Relaxed point defects in CaPbSe2 (R-3m)

Each is one defect in a periodic cell, named by the atoms that it adds and removes. Nearby atoms may have rearranged, and its site needn't be the most stable one. Unless it was free, the lattice is the bulk crystal's, which may come from another functional.

One Pb vacancy (Ca16Pb15Se32), relaxed in r2SCAN+rVV10:
63
Lattice="8.5082 -4.9122 -7.0364 0 9.8244 -7.0364 17.0163 9.8244 -7.0364" pbc="T T T"
Se 17.016 7.303 -15.735
Se 12.757 7.365 -15.741
Se 21.276 7.365 -15.741
Se 14.833 11.085 -15.735
Se 19.2 11.085 -15.735
Se 17.016 14.743 -15.741
Ca 14.918 8.613 -14.14
Ca 19.115 8.613 -14.14
Ca 17.016 12.247 -14.14
Se 10.638 6.142 -12.415
Se 23.394 6.142 -12.415
Se 14.882 6.172 -12.418
Se 19.15 6.172 -12.418
Se 12.786 9.802 -12.418
Se 17.016 9.824 -12.43
Se 21.246 9.802 -12.418
Se 14.92 13.499 -12.418
Se 19.112 13.499 -12.418
Se 17.016 17.189 -12.415
Pb 14.95 3.58 -10.555
Pb 19.083 3.58 -10.555
Pb 17.016 7.349 -10.594
Pb 12.762 7.368 -10.555
Pb 14.872 11.062 -10.594
Pb 19.16 11.062 -10.594
Pb 10.575 11.157 -10.555
Pb 12.642 14.737 -10.555
Pb 6.364 3.674 -10.515
Pb 10.652 3.674 -10.515
Pb 8.508 7.388 -10.515
Se 8.508 -2.452 -8.695
Se 6.412 1.238 -8.691
Se 10.604 1.238 -8.691
Se 4.278 4.934 -8.691
Se 8.508 4.912 -8.68
Se 12.738 4.934 -8.691
Se 2.13 8.594 -8.695
Se 6.374 8.565 -8.691
Se 10.642 8.565 -8.691
Se 14.886 8.594 -8.695
Ca 6.375 -1.217 -7.036
Ca 10.641 -1.217 -7.036
Ca 4.254 2.456 -7.036
Ca 8.508 2.489 -6.969
Ca 12.762 2.456 -7.036
Ca 2.133 6.129 -7.036
Ca 6.41 6.124 -6.969
Ca 10.607 6.124 -6.969
Ca 14.883 6.129 -7.036
Ca 4.267 9.824 -7.036
Ca 8.508 9.824 -7.036
Ca 12.75 9.824 -7.036
Se 8.508 -0.006 -5.368
Se 6.325 3.651 -5.374
Se 10.692 3.651 -5.374
Se 4.249 7.371 -5.368
Se 8.508 7.434 -5.374
Se 12.768 7.371 -5.368
Pb 4.254 -2.456 -3.518
Pb 6.441 1.332 -3.518
Pb 0 4.912 -3.518
Pb 4.375 4.912 -3.518
Ca 0 0 0
